Relaxed structures: In0.25Ga0.75As/GaAs0.625Sb0.375 on GaAs(001)

Each layer is strained to the substrate's lattice, and an alloy is one quasirandom cell.

A superlattice of the two layers (As41Ga41In7Sb7), relaxed in r2SCAN:
96
Lattice="7.9917 0 0 0 7.9917 0 0 0 35.5091" pbc="T T T"
In 7.946 0.001 0.632
Ga 7.945 3.986 0.638
Ga 4.05 0.08 0.711
Ga 4.038 3.917 0.722
As 1.973 3.977 2.007
As 2.077 0.016 2.086
As 6.011 3.97 2.197
As 5.928 0.025 2.276
Ga 5.979 5.979 3.642
In 1.986 2.018 3.693
Ga 5.997 2.013 3.712
In 2.011 5.971 3.655
As 4.079 2.009 5.223
As 7.901 1.998 5.24
As 4.102 5.982 5.184
As 7.886 5.992 5.165
Ga 4.044 4.012 6.61
Ga 7.939 4.02 6.621
Ga 4.045 7.975 6.611
Ga 7.941 7.966 6.621
As 2.01 4.084 7.955
As 2.001 7.901 7.973
As 5.976 3.999 8.087
As 5.99 7.991 8.104
In 2.021 2.008 9.51
Ga 5.976 2.011 9.51
Ga 2.021 5.98 9.491
Ga 5.981 5.983 9.504
As 7.984 5.915 10.883
As 7.886 2.084 10.98
As 4.017 5.996 10.964
As 4.107 1.989 11.064
Ga 4.047 4.019 12.431
Ga 7.93 4.024 12.428
Ga 4.062 7.963 12.453
In 7.933 7.968 12.464
As 1.992 4.008 13.738
As 2.102 7.983 13.854
As 5.984 4.027 13.962
As 5.897 7.969 14.077
In 2.03 2.036 15.409
Ga 5.958 2.031 15.428
In 2.011 5.959 15.438
Ga 5.97 5.967 15.485
As 7.901 2.013 16.903
As 4.082 2.033 16.992
As 4.073 5.962 17.011
As 7.905 5.979 16.969
Ga 7.952 0.027 18.325
Ga 4.025 0.004 18.369
Ga 7.952 3.967 18.374
Ga 4.029 3.994 18.451
As 1.976 0.019 19.726
As 6.009 0.017 19.8
As 1.971 3.976 19.798
As 6.018 3.977 19.874
Ga 1.989 1.965 21.227
Ga 1.922 6.023 21.157
Ga 6.069 6.024 21.209
Ga 6 1.965 21.278
As 3.983 1.935 22.677
As 0.011 1.958 22.679
As 0.013 6.046 22.671
Sb 3.982 6.026 22.731
Ga 0.007 4.003 24.002
Ga 3.989 3.861 24.127
Ga 0.006 0.009 24.187
Ga 3.991 0.106 24.307
As 1.959 0.053 25.687
As 6.033 0.052 25.68
Sb 1.957 3.966 25.686
Sb 6.034 3.967 25.676
Ga 1.997 6.103 27.139
Ga 5.996 6.102 27.139
Ga 1.887 1.911 27.263
Ga 6.105 1.912 27.262
As 0.004 1.946 28.792
Sb 3.993 1.947 28.772
Sb 0.004 6.022 28.771
Sb 3.994 6.045 28.769
Ga 0.008 3.887 30.266
Ga 3.99 3.992 30.336
Ga 0.008 0.085 30.353
Ga 3.99 0.002 30.463
As 1.987 3.956 31.743
As 6.009 3.954 31.706
As 1.964 0.028 31.838
As 6.03 0.03 31.804
Ga 6.085 5.955 33.109
Ga 5.979 2.026 33.226
Ga 1.913 5.956 33.165
Ga 2.018 2.025 33.276
As 7.969 2.094 34.623
As 7.966 5.891 34.621
As 4.027 2.007 34.719
Sb 4.029 5.986 34.677
